Relaxed structures from a DFT study of an adlayer of (CH3)3CN on Al-terminated Al3Ta(110)

They can include metastable forms and reference structures, such as a clean host or a free molecule. Learned potentials proposed many of the starting structures, and made any amorphous part.

A slab (Al88C16H36N4Ta24), relaxed in rev-vdW-DF2 with the first 64 atoms held:
168
Lattice="13.8361 0 0 -3.2695 13.4442 0 0 0 27.5" pbc="T T F"
Al 2.39 0.84 6
Al 9.308 0.84 6
Al 0.252 2.521 6
Al 7.17 2.521 6
Al 5.032 4.201 6
Al 11.95 4.201 6
Al 2.893 5.882 6
Al 9.811 5.882 6
Al 0.755 7.562 6
Al 7.673 7.562 6
Al -1.383 9.243 6
Al 5.535 9.243 6
Al 3.397 10.923 6
Al 10.315 10.923 6
Al 1.259 12.604 6
Al 8.177 12.604 6
Al 0 0 7.36
Ta 6.918 0 7.36
Al 4.78 1.681 7.36
Ta 11.698 1.681 7.36
Ta 2.642 3.361 7.36
Al 9.56 3.361 7.36
Al 0.503 5.042 7.36
Ta 7.421 5.042 7.36
Ta -1.635 6.722 7.36
Al 5.283 6.722 7.36
Ta 3.145 8.403 7.36
Al 10.063 8.403 7.36
Al 1.007 10.083 7.36
Ta 7.925 10.083 7.36
Ta -1.131 11.764 7.36
Al 5.787 11.764 7.36
Al 2.39 0.84 8.72
Al 9.308 0.84 8.72
Al 0.252 2.521 8.72
Al 7.17 2.521 8.72
Al 5.032 4.201 8.72
Al 11.95 4.201 8.72
Al 2.893 5.882 8.72
Al 9.811 5.882 8.72
Al 0.755 7.562 8.72
Al 7.673 7.562 8.72
Al -1.383 9.243 8.72
Al 5.535 9.243 8.72
Al 3.397 10.923 8.72
Al 10.315 10.923 8.72
Al 1.259 12.604 8.72
Al 8.177 12.604 8.72
Ta 0 0 10.079
Al 6.918 0 10.079
Ta 4.78 1.681 10.079
Al 11.698 1.681 10.079
Al 2.642 3.361 10.079
Ta 9.56 3.361 10.079
Ta 0.503 5.042 10.079
Al 7.421 5.042 10.079
Al -1.635 6.722 10.079
Ta 5.283 6.722 10.079
Al 3.145 8.403 10.079
Ta 10.063 8.403 10.079
Ta 1.007 10.083 10.079
Al 7.925 10.083 10.079
Al -1.131 11.764 10.079
Ta 5.787 11.764 10.079
Al 9.291 0.837 11.437
Al 2.39 0.857 11.435
Al 0.268 2.525 11.435
Al 7.171 2.503 11.436
Al 5.029 4.187 11.406
Al 11.962 4.208 11.406
Al 2.881 5.876 11.404
Al 9.815 5.895 11.406
Al 0.738 7.559 11.436
Al 7.674 7.58 11.434
Al -1.382 9.226 11.437
Al 5.552 9.247 11.435
Al 3.409 10.93 11.406
Al 10.312 10.91 11.405
Al 1.262 12.617 11.405
Al 8.164 12.598 11.406
Ta 11.695 1.677 12.763
Ta 7.419 5.039 12.762
Ta 3.143 8.399 12.763
Ta -1.134 11.761 12.764
Ta 6.934 0.02 12.869
Ta 2.621 3.334 12.881
Al 9.57 3.375 12.911
Ta -1.619 6.742 12.868
Al 5.274 6.71 12.91
Al 1.018 10.096 12.911
Ta 7.903 10.056 12.883
Al 10.557 13.433 12.912
Al 4.78 1.679 12.989
Al 0.502 5.042 12.989
Al 10.064 8.402 12.99
Al 5.785 11.765 12.991
Al 5.018 4.235 14.046
Al 11.915 4.204 14.047
Al 9.823 5.849 14.047
Al 2.929 5.876 14.042
Al 3.362 10.927 14.047
Al 10.301 10.957 14.044
Al 1.27 12.571 14.045
Al 8.213 12.599 14.046
Al 2.436 0.71 14.067
Al 9.434 0.829 14.073
Al 0.112 2.536 14.066
Al 7.125 2.642 14.071
Al 7.721 7.429 14.064
Al 0.882 7.548 14.071
Al 5.396 9.257 14.065
Al -1.425 9.362 14.073
N 1.752 2.231 14.911
N 7.032 8.945 14.911
N 7.858 1.201 14.994
N -0.693 7.917 14.992
H 4.032 2.936 16.286
H 2.149 4.609 16.329
H 9.259 9.833 16.326
H 7.242 11.318 16.307
H 5.756 0.103 16.444
C 1.919 2.449 16.384
C 7.199 9.151 16.385
C 7.723 1.036 16.485
H 0.454 4.066 16.461
H -1.305 5.621 16.451
H 11.109 6.686 16.468
C -0.824 7.746 16.483
H 9.089 8.064 16.486
H 5.608 10.641 16.542
H 3.836 12.391 16.475
H 3.703 1.205 16.569
H 6.223 2.61 16.706
H 1.041 6.625 16.694
H 11.409 9.215 16.678
H 6.237 13.235 16.672
H 1.302 0.395 16.82
H -0.037 1.572 16.831
C 3.37 2.229 16.811
C 1.487 3.858 16.79
H 6.754 7.053 16.818
H 5.321 8.112 16.813
C 8.666 9.034 16.799
C 6.672 10.522 16.811
H 9.813 1.541 16.873
H 7.91 3.18 16.855
C 12.128 6.558 16.864
H 1.228 8.395 16.859
H -0.785 9.896 16.87
C 3.486 13.359 16.865
C 9.101 0.726 17.088
C 1.022 1.424 17.103
C 7.221 2.354 17.095
C 0.573 7.539 17.091
C 6.385 8.054 17.097
C -1.424 9.023 17.088
H 3.49 2.381 17.895
H 1.532 3.983 17.883
H 8.775 9.121 17.891
H 6.768 10.661 17.899
H 12.068 6.46 17.96
H 3.396 13.283 17.961
H 9.037 0.606 18.181
H 1.114 1.52 18.197
H 7.143 2.277 18.191
H 0.516 7.436 18.186
H 6.459 8.157 18.191
H -1.522 8.935 18.183

A slab (Al88C16H36N4Ta24), relaxed in rev-vdW-DF2 with the first 64 atoms held:
168
Lattice="13.8361 0 0 -3.2695 13.4442 0 0 0 27.5" pbc="T T F"
Al 2.39 0.84 6
Al 9.308 0.84 6
Al 0.252 2.521 6
Al 7.17 2.521 6
Al 5.032 4.201 6
Al 11.95 4.201 6
Al 2.893 5.882 6
Al 9.811 5.882 6
Al 0.755 7.562 6
Al 7.673 7.562 6
Al -1.383 9.243 6
Al 5.535 9.243 6
Al 3.397 10.923 6
Al 10.315 10.923 6
Al 1.259 12.604 6
Al 8.177 12.604 6
Al 0 0 7.36
Ta 6.918 0 7.36
Al 4.78 1.681 7.36
Ta 11.698 1.681 7.36
Ta 2.642 3.361 7.36
Al 9.56 3.361 7.36
Al 0.503 5.042 7.36
Ta 7.421 5.042 7.36
Ta -1.635 6.722 7.36
Al 5.283 6.722 7.36
Ta 3.145 8.403 7.36
Al 10.063 8.403 7.36
Al 1.007 10.083 7.36
Ta 7.925 10.083 7.36
Ta -1.131 11.764 7.36
Al 5.787 11.764 7.36
Al 2.39 0.84 8.72
Al 9.308 0.84 8.72
Al 0.252 2.521 8.72
Al 7.17 2.521 8.72
Al 5.032 4.201 8.72
Al 11.95 4.201 8.72
Al 2.893 5.882 8.72
Al 9.811 5.882 8.72
Al 0.755 7.562 8.72
Al 7.673 7.562 8.72
Al -1.383 9.243 8.72
Al 5.535 9.243 8.72
Al 3.397 10.923 8.72
Al 10.315 10.923 8.72
Al 1.259 12.604 8.72
Al 8.177 12.604 8.72
Ta 0 0 10.079
Al 6.918 0 10.079
Ta 4.78 1.681 10.079
Al 11.698 1.681 10.079
Al 2.642 3.361 10.079
Ta 9.56 3.361 10.079
Ta 0.503 5.042 10.079
Al 7.421 5.042 10.079
Al -1.635 6.722 10.079
Ta 5.283 6.722 10.079
Al 3.145 8.403 10.079
Ta 10.063 8.403 10.079
Ta 1.007 10.083 10.079
Al 7.925 10.083 10.079
Al -1.131 11.764 10.079
Ta 5.787 11.764 10.079
Al 9.304 0.836 11.377
Al 2.394 0.854 11.412
Al 7.16 2.519 11.409
Al 5.008 4.192 11.438
Al 11.951 4.19 11.438
Al 2.897 5.872 11.425
Al 9.814 5.878 11.409
Al 0.763 7.562 11.407
Al 7.678 7.576 11.424
Al -1.386 9.236 11.406
Al 5.546 9.25 11.445
Al 3.398 10.931 11.434
Al 10.314 10.921 11.398
Al 1.273 12.609 11.435
Al 8.175 12.598 11.401
Al 0.248 2.528 11.453
Ta 7.409 5.034 12.76
Ta -1.63 6.728 12.769
Ta 3.145 8.402 12.758
Ta -1.134 11.758 12.771
Ta 11.703 1.679 12.865
Ta 2.643 3.403 12.886
Al 5.29 6.732 12.87
Al 0.99 10.065 12.927
Ta 7.942 10.059 12.875
Ta 3.634 13.43 12.869
Al 0.022 0.003 12.975
Al 4.771 1.689 12.981
Al 9.551 3.375 12.967
Al 0.491 5.07 12.954
Al 10.089 8.385 12.981
Al 5.78 11.733 12.985
Al 2.368 0.84 14.049
Al 9.303 0.832 13.979
Al 7.195 2.512 14.039
Al 9.812 5.862 14.042
Al 10.353 10.927 14.02
Al 8.194 12.59 14.02
Al 0.309 2.493 14.114
Al 5.155 4.187 14.08
Al 11.884 4.308 14.083
Al 2.83 6.045 14.052
Al 7.743 7.426 14.054
Al 0.716 7.6 14.058
Al -1.378 9.24 14.053
Al 5.47 9.247 14.11
Al 3.438 10.813 14.062
Al 1.134 12.621 14.073
N 12.473 2.752 14.943
N 3.534 4.56 14.921
N 7.132 8.957 14.925
N 2.778 12.334 14.91
H 9.991 2.721 16.123
H 5.146 12.375 16.146
H 10.525 1.011 16.24
H 13.011 0.474 16.31
H 5.442 1.088 16.269
H 1.318 3.683 16.275
H 9.4 8.187 16.261
H 9.452 9.97 16.26
H 7.277 11.32 16.305
H 7.842 0.589 16.439
H 3.42 2.263 16.375
C 12.149 2.472 16.387
C 3.335 4.428 16.398
H 1.406 5.458 16.412
C 7.432 9.151 16.383
C 2.984 12.547 16.381
C 10.697 2.032 16.616
H 4.982 3.06 16.722
H 3.695 6.556 16.749
C 8.933 9.094 16.682
C 4.418 12.976 16.707
C 1.857 4.511 16.758
H 5.16 5.541 16.822
H 7.141 7.03 16.836
H 3.369 10.429 16.808
H 5.773 10.486 16.788
H 1.647 10.884 16.837
H 0.982 13.311 16.808
C 5.306 0.187 16.882
C 13.083 1.384 16.93
H 0.297 1.718 16.927
C 3.895 3.105 16.902
H 11.537 4.501 16.907
H 5.657 8.015 16.938
C 6.869 10.476 16.886
H -0.543 4.247 16.988
C 4.09 5.58 17.079
C 6.738 8.009 17.146
C 2.662 11.225 17.099
C 12.324 3.779 17.185
H 10.475 2.028 17.696
H 1.711 4.436 17.847
H 9.104 9.095 17.77
H 4.624 12.863 17.784
H 5.509 0.447 17.933
H 7.118 10.635 17.947
H 12.817 1.115 17.965
H 3.727 2.983 17.983
H 3.993 5.522 18.175
H 6.885 8.112 18.233
H 2.718 11.346 18.193
H 12.239 3.59 18.267

A slab (Al88C20H45N5Ta24), relaxed in rev-vdW-DF2 with the first 64 atoms held:
182
Lattice="13.8361 0 0 -3.2695 13.4442 0 0 0 27.5" pbc="T T F"
Al 2.39 0.84 6
Al 9.308 0.84 6
Al 0.252 2.521 6
Al 7.17 2.521 6
Al 5.032 4.201 6
Al 11.95 4.201 6
Al 2.893 5.882 6
Al 9.811 5.882 6
Al 0.755 7.562 6
Al 7.673 7.562 6
Al -1.383 9.243 6
Al 5.535 9.243 6
Al 3.397 10.923 6
Al 10.315 10.923 6
Al 1.259 12.604 6
Al 8.177 12.604 6
Al 0 0 7.36
Ta 6.918 0 7.36
Al 4.78 1.681 7.36
Ta 11.698 1.681 7.36
Ta 2.642 3.361 7.36
Al 9.56 3.361 7.36
Al 0.503 5.042 7.36
Ta 7.421 5.042 7.36
Ta -1.635 6.722 7.36
Al 5.283 6.722 7.36
Ta 3.145 8.403 7.36
Al 10.063 8.403 7.36
Al 1.007 10.083 7.36
Ta 7.925 10.083 7.36
Ta -1.131 11.764 7.36
Al 5.787 11.764 7.36
Al 2.39 0.84 8.72
Al 9.308 0.84 8.72
Al 0.252 2.521 8.72
Al 7.17 2.521 8.72
Al 5.032 4.201 8.72
Al 11.95 4.201 8.72
Al 2.893 5.882 8.72
Al 9.811 5.882 8.72
Al 0.755 7.562 8.72
Al 7.673 7.562 8.72
Al -1.383 9.243 8.72
Al 5.535 9.243 8.72
Al 3.397 10.923 8.72
Al 10.315 10.923 8.72
Al 1.259 12.604 8.72
Al 8.177 12.604 8.72
Ta 0 0 10.079
Al 6.918 0 10.079
Ta 4.78 1.681 10.079
Al 11.698 1.681 10.079
Al 2.642 3.361 10.079
Ta 9.56 3.361 10.079
Ta 0.503 5.042 10.079
Al 7.421 5.042 10.079
Al -1.635 6.722 10.079
Ta 5.283 6.722 10.079
Al 3.145 8.403 10.079
Ta 10.063 8.403 10.079
Ta 1.007 10.083 10.079
Al 7.925 10.083 10.079
Al -1.131 11.764 10.079
Ta 5.787 11.764 10.079
Al 2.394 0.832 11.426
Al 9.282 0.83 11.434
Al 0.25 2.517 11.399
Al 7.169 2.509 11.433
Al 5.033 4.206 11.401
Al 11.947 4.213 11.419
Al 2.89 5.89 11.43
Al 9.821 5.887 11.433
Al 7.673 7.566 11.44
Al -1.38 9.229 11.406
Al 5.543 9.241 11.44
Al 3.395 10.925 11.393
Al 10.314 10.92 11.372
Al 1.251 12.607 11.446
Al 8.17 12.604 11.396
Al 0.765 7.559 11.451
Ta 11.684 1.677 12.755
Ta 2.642 3.366 12.755
Ta 7.429 5.03 12.755
Ta 6.914 0.024 12.869
Al 4.779 1.715 12.947
Al 9.551 3.35 12.864
Al 0.505 5.011 12.938
Al 5.292 6.699 12.936
Ta 12.206 6.692 12.874
Ta 3.142 8.378 12.87
Ta 7.919 10.08 12.851
Ta -1.132 11.785 12.865
Al -0.006 0.028 12.961
Al 10.053 8.374 12.979
Al 1.003 10.08 12.973
Al 5.787 11.776 12.966
Al 2.327 0.978 14.048
Al 0.245 2.505 14.033
Al 11.986 4.053 14.049
Al 5.042 4.207 14.044
Al -1.402 9.26 14.033
Al 3.39 10.923 14.006
Al 10.314 10.928 13.964
Al 8.199 12.609 14.012
Al 9.422 0.813 14.077
Al 7.134 2.644 14.085
Al 2.945 5.749 14.067
Al 9.708 5.887 14.066
Al 7.71 7.481 14.084
Al 0.674 7.59 14.102
Al 5.473 9.285 14.084
Al 1.319 12.583 14.098
N 11.301 5.525 14.945
N 2.327 7.288 14.934
N -0.346 12.881 14.919
N 7.831 1.166 14.982
N 7.123 9.032 14.955
H 4.758 7.759 16.021
H 9.577 9.43 16.11
H 0.555 0.058 16.158
H -2.623 11.719 16.231
H -0.27 5.121 16.274
H 3.008 9.678 16.269
H -0.422 10.547 16.333
H 8.802 11.029 16.306
H 6.332 11.207 16.326
H 4.425 12.23 16.349
C 11.462 5.662 16.426
C 2.634 7.531 16.379
H -1.352 7.588 16.444
C 7.414 9.337 16.401
C -0.682 12.698 16.37
H 2.795 12.927 16.421
C 7.666 0.958 16.463
H 5.776 2.051 16.523
H 10.712 7.698 16.452
H 1.3 9.228 16.49
H 4.3 6.128 16.557
C 8.785 9.982 16.642
C -2.192 12.651 16.628
C 4.089 7.203 16.694
H 9.713 0.259 16.804
H 2.688 1.397 16.811
H 12.508 3.789 16.808
H 10.106 3.997 16.766
H 9.304 5.583 16.824
C 11.568 7.129 16.846
C 2.33 8.973 16.776
H 1.043 11.448 16.814
C 3.82 13.028 16.804
H 9.523 2.031 16.876
H 7.204 3.043 16.927
C -1.144 4.874 16.893
H 1.87 5.562 16.93
H 8.309 7.428 16.926
H 5.348 9.841 16.936
C 6.351 10.295 16.947
C -0.054 11.415 16.906
H 4.245 0.545 16.965
C 6.748 2.045 17.041
H 6.534 7.406 16.986
C 3.164 0.456 17.139
C 9.045 1.074 17.134
C 10.223 5.04 17.096
H 0.689 6.89 17.114
C 1.746 6.616 17.23
C 7.419 8.017 17.196
H 4.332 7.47 17.734
H 9.022 9.968 17.719
H -2.392 12.676 17.711
H -0.899 5.092 17.945
H 11.577 7.225 17.944
H 2.436 9.113 17.864
H 3.801 12.876 17.896
H 6.577 10.595 17.984
H -0.304 11.259 17.968
H 6.56 1.878 18.114
H 2.996 0.348 18.223
H 8.958 1.015 18.231
H 10.318 5.051 18.194
H 2.006 6.705 18.297
H 7.462 8.211 18.28

A slab (Al88C20H45N5Ta24), relaxed in rev-vdW-DF2 with the first 64 atoms held:
182
Lattice="13.8361 0 0 -3.2695 13.4442 0 0 0 27.5" pbc="T T F"
Al 2.39 0.84 6
Al 9.308 0.84 6
Al 0.252 2.521 6
Al 7.17 2.521 6
Al 5.032 4.201 6
Al 11.95 4.201 6
Al 2.893 5.882 6
Al 9.811 5.882 6
Al 0.755 7.562 6
Al 7.673 7.562 6
Al -1.383 9.243 6
Al 5.535 9.243 6
Al 3.397 10.923 6
Al 10.315 10.923 6
Al 1.259 12.604 6
Al 8.177 12.604 6
Al 0 0 7.36
Ta 6.918 0 7.36
Al 4.78 1.681 7.36
Ta 11.698 1.681 7.36
Ta 2.642 3.361 7.36
Al 9.56 3.361 7.36
Al 0.503 5.042 7.36
Ta 7.421 5.042 7.36
Ta -1.635 6.722 7.36
Al 5.283 6.722 7.36
Ta 3.145 8.403 7.36
Al 10.063 8.403 7.36
Al 1.007 10.083 7.36
Ta 7.925 10.083 7.36
Ta -1.131 11.764 7.36
Al 5.787 11.764 7.36
Al 2.39 0.84 8.72
Al 9.308 0.84 8.72
Al 0.252 2.521 8.72
Al 7.17 2.521 8.72
Al 5.032 4.201 8.72
Al 11.95 4.201 8.72
Al 2.893 5.882 8.72
Al 9.811 5.882 8.72
Al 0.755 7.562 8.72
Al 7.673 7.562 8.72
Al -1.383 9.243 8.72
Al 5.535 9.243 8.72
Al 3.397 10.923 8.72
Al 10.315 10.923 8.72
Al 1.259 12.604 8.72
Al 8.177 12.604 8.72
Ta 0 0 10.079
Al 6.918 0 10.079
Ta 4.78 1.681 10.079
Al 11.698 1.681 10.079
Al 2.642 3.361 10.079
Ta 9.56 3.361 10.079
Ta 0.503 5.042 10.079
Al 7.421 5.042 10.079
Al -1.635 6.722 10.079
Ta 5.283 6.722 10.079
Al 3.145 8.403 10.079
Ta 10.063 8.403 10.079
Ta 1.007 10.083 10.079
Al 7.925 10.083 10.079
Al -1.131 11.764 10.079
Ta 5.787 11.764 10.079
Al 2.395 0.84 11.395
Al 0.257 2.524 11.377
Al 7.168 2.506 11.409
Al 5.017 4.193 11.43
Al 11.952 4.206 11.382
Al 2.896 5.874 11.436
Al 9.81 5.888 11.406
Al 0.748 7.558 11.423
Al 7.675 7.585 11.427
Al -1.39 9.223 11.438
Al 5.54 9.249 11.428
Al 3.396 10.932 11.437
Al 10.299 10.915 11.41
Al 1.278 12.611 11.416
Al 9.309 0.83 11.452
Al 8.166 12.6 11.455
Ta 3.144 8.409 12.745
Ta 7.428 5.037 12.753
Al 5.286 6.712 12.848
Ta -1.139 11.763 12.762
Ta 11.693 1.675 12.855
Ta 2.652 3.37 12.858
Ta -1.622 6.734 12.862
Al 0.99 10.078 12.861
Ta 7.898 10.059 12.874
Ta 3.621 13.43 12.876
Al 4.775 1.685 12.974
Al 9.545 3.354 12.961
Al 0.531 5.068 12.983
Al 10.059 8.401 12.978
Al 5.772 11.758 12.977
Al 10.561 13.426 12.963
Al 2.34 0.846 14.01
Al 0.254 2.524 13.977
Al 7.197 2.534 14.038
Al 11.955 4.205 13.983
Al 9.829 5.84 14.035
Al 0.871 7.56 14.05
Al 10.321 10.939 14.045
Al 1.099 12.625 14.025
Al 9.247 0.88 14.12
Al 5.172 4.19 14.079
Al 2.882 5.981 14.088
Al 7.737 7.42 14.056
Al 5.409 9.223 14.064
Al -1.44 9.34 14.099
Al 3.397 10.829 14.088
Al 8.238 12.53 14.122
N -0.768 7.793 14.914
N 7.008 8.88 14.941
N 2.684 12.323 14.94
N 10.925 0.667 14.966
N 3.629 4.57 15.034
H 5.196 1.154 16.124
H 10.706 3.158 16.093
H 0.223 5.583 16.064
H 13.373 0.478 16.151
H 13.102 2.253 16.159
H 12.316 5.359 16.341
H 10.788 7.252 16.308
H 9.254 8.611 16.346
H 6.427 11.074 16.298
C 11.273 1.065 16.375
C -0.896 7.446 16.366
C 7.148 9.053 16.419
H 8.896 10.348 16.429
H 4.867 12.315 16.424
C 2.733 12.607 16.409
H 7.642 0.578 16.467
H 2.803 2.321 16.463
H 1.506 3.538 16.477
C 3.512 4.381 16.52
C 12.775 1.293 16.593
C -0.642 5.957 16.635
H 5.276 3.093 16.659
H 0.709 13.406 16.669
C 5.028 0.285 16.779
H 9.418 2.147 16.792
C 10.506 2.326 16.79
H 2.075 6 16.808
H 7.406 6.913 16.822
H 5.708 7.458 16.766
H 1.162 8.096 16.787
H 11.363 8.878 16.785
C 8.591 9.357 16.8
H 5.178 9.897 16.795
H 1.309 11.018 16.813
C 4.134 13.015 16.841
C 2.5 3.292 16.884
H 5.613 4.826 16.917
H 3.778 6.511 16.922
C 11.552 7.797 16.884
C 6.24 10.176 16.903
H 3.007 10.5 16.943
H -0.075 9.364 16.966
C 4.886 4.019 17.106
C 6.722 7.737 17.093
C 0.133 8.296 17.132
C 2.309 11.329 17.148
H 8.209 12.464 17.101
C 3.07 5.704 17.167
H 6.553 13.114 17.218
C 7.612 13.364 17.32
H 12.996 1.341 17.671
H -0.46 5.781 17.707
H 5.172 0.605 17.824
H 10.801 2.648 17.802
H 11.441 7.526 17.947
H 8.729 9.333 17.893
H 4.228 13.018 17.939
H 2.415 3.191 17.978
H 6.422 10.424 17.961
H 4.821 3.865 18.195
H 6.722 7.835 18.19
H 0.087 8.097 18.215
H 2.277 11.491 18.238
H 3.019 5.61 18.264
H 11.069 0.202 18.368

A slab (Al88C20H45N5Ta24), relaxed in rev-vdW-DF2 with the first 64 atoms held:
182
Lattice="13.8361 0 0 -3.2695 13.4442 0 0 0 27.5" pbc="T T F"
Al 2.39 0.84 6
Al 9.308 0.84 6
Al 0.252 2.521 6
Al 7.17 2.521 6
Al 5.032 4.201 6
Al 11.95 4.201 6
Al 2.893 5.882 6
Al 9.811 5.882 6
Al 0.755 7.562 6
Al 7.673 7.562 6
Al -1.383 9.243 6
Al 5.535 9.243 6
Al 3.397 10.923 6
Al 10.315 10.923 6
Al 1.259 12.604 6
Al 8.177 12.604 6
Al 0 0 7.36
Ta 6.918 0 7.36
Al 4.78 1.681 7.36
Ta 11.698 1.681 7.36
Ta 2.642 3.361 7.36
Al 9.56 3.361 7.36
Al 0.503 5.042 7.36
Ta 7.421 5.042 7.36
Ta -1.635 6.722 7.36
Al 5.283 6.722 7.36
Ta 3.145 8.403 7.36
Al 10.063 8.403 7.36
Al 1.007 10.083 7.36
Ta 7.925 10.083 7.36
Ta -1.131 11.764 7.36
Al 5.787 11.764 7.36
Al 2.39 0.84 8.72
Al 9.308 0.84 8.72
Al 0.252 2.521 8.72
Al 7.17 2.521 8.72
Al 5.032 4.201 8.72
Al 11.95 4.201 8.72
Al 2.893 5.882 8.72
Al 9.811 5.882 8.72
Al 0.755 7.562 8.72
Al 7.673 7.562 8.72
Al -1.383 9.243 8.72
Al 5.535 9.243 8.72
Al 3.397 10.923 8.72
Al 10.315 10.923 8.72
Al 1.259 12.604 8.72
Al 8.177 12.604 8.72
Ta 0 0 10.079
Al 6.918 0 10.079
Ta 4.78 1.681 10.079
Al 11.698 1.681 10.079
Al 2.642 3.361 10.079
Ta 9.56 3.361 10.079
Ta 0.503 5.042 10.079
Al 7.421 5.042 10.079
Al -1.635 6.722 10.079
Ta 5.283 6.722 10.079
Al 3.145 8.403 10.079
Ta 10.063 8.403 10.079
Ta 1.007 10.083 10.079
Al 7.925 10.083 10.079
Al -1.131 11.764 10.079
Ta 5.787 11.764 10.079
Al 2.395 0.85 11.429
Al 9.312 0.834 11.395
Al 0.267 2.534 11.431
Al 7.168 2.515 11.39
Al 5.026 4.197 11.369
Al 11.951 4.219 11.41
Al 2.884 5.881 11.406
Al 9.808 5.894 11.449
Al 0.732 7.555 11.435
Al -1.388 9.238 11.422
Al 5.549 9.247 11.416
Al 3.405 10.94 11.424
Al 10.309 10.925 11.441
Al 1.27 12.605 11.441
Al 8.18 12.585 11.429
Al 7.68 7.563 11.454
Ta -1.128 11.761 12.742
Al 0.007 0.02 12.848
Ta 11.691 1.689 12.754
Ta 3.141 8.395 12.76
Ta 7.936 10.097 12.844
Ta 2.625 3.346 12.863
Ta 7.422 5.042 12.851
Ta -1.625 6.751 12.881
Al 1.023 10.088 12.861
Ta 3.648 13.422 12.871
Al 4.763 1.648 12.986
Al 9.575 3.374 12.955
Al 0.497 5.045 12.977
Al 5.279 6.738 12.966
Al 10.059 8.419 12.978
Al 5.801 11.76 12.98
Al 9.3 0.89 14.011
Al 7.172 2.512 13.998
Al 5.023 4.197 13.961
Al 11.923 4.197 14.043
Al 2.924 5.871 14.033
Al -1.399 9.375 14.043
Al 2.427 0.727 14.067
Al 0.121 2.541 14.08
Al 9.862 5.845 14.113
Al 0.888 7.537 14.076
Al 7.599 7.625 14.129
Al 5.53 9.215 14.058
Al 3.463 10.787 14.058
Al 10.417 10.966 14.103
Al 1.172 12.602 14.097
Al 8.134 12.751 14.067
N 1.765 2.246 14.918
N -0.736 7.877 14.92
N 2.821 12.307 14.926
N 8.186 6.043 14.968
N 8.966 11.486 15.116
H 4.152 2.289 16.103
H 8.682 3.605 16.086
H 6.183 4.222 16.161
H 5.719 5.959 16.151
H 10.815 8.41 16.201
H 6.185 1.225 16.306
H 1.238 4.484 16.258
H 5.056 11.567 16.284
H 5.08 13.351 16.281
C 1.997 2.483 16.381
H 3.599 3.95 16.414
H -0.639 5.598 16.369
C 7.867 5.613 16.378
H 11.013 6.654 16.385
C -0.954 7.731 16.391
C 3.084 12.503 16.388
C 6.401 5.212 16.592
H 8.381 9.328 16.593
H 6.94 10.361 16.604
C 8.836 11.428 16.601
C 3.441 2.894 16.681
C 11.397 7.63 16.718
H -0.818 9.892 16.743
C 4.578 12.467 16.706
H 7.225 12.901 16.705
H 2.328 0.359 16.828
H 4.679 0.38 16.766
H 0.017 3.298 16.809
C 8.767 4.444 16.798
H 9.827 4.747 16.838
H 0.825 6.543 16.774
H 0.733 9.021 16.85
H 2.803 10.379 16.833
H 12.127 0.156 16.86
C 5.773 0.379 16.882
H 0.624 0.879 16.896
C 1.079 3.591 16.878
C -0.267 6.478 16.915
H 10.68 10.307 16.927
H 1.31 11.354 16.913
H 10.897 12.075 16.921
C 7.957 10.249 17.009
C 1.657 1.183 17.128
C -0.341 8.957 17.085
C 2.388 11.355 17.138
C 8.228 12.736 17.128
H 9.072 7.267 17.157
H 7.314 7.56 17.166
C 10.226 11.26 17.233
C 8.096 6.801 17.323
H 6.187 5.147 17.672
H 3.667 2.775 17.753
H 8.485 4.074 17.797
H 11.225 7.719 17.803
H 4.745 12.47 17.794
H 6.003 0.54 17.947
H 1.293 3.854 17.926
H -0.463 6.332 17.989
H 7.896 10.15 18.106
H 1.744 1.316 18.218
H -0.454 8.893 18.179
H 2.516 11.458 18.227
H 8.127 12.707 18.225
H 10.163 11.264 18.334
H 8.042 6.476 18.375
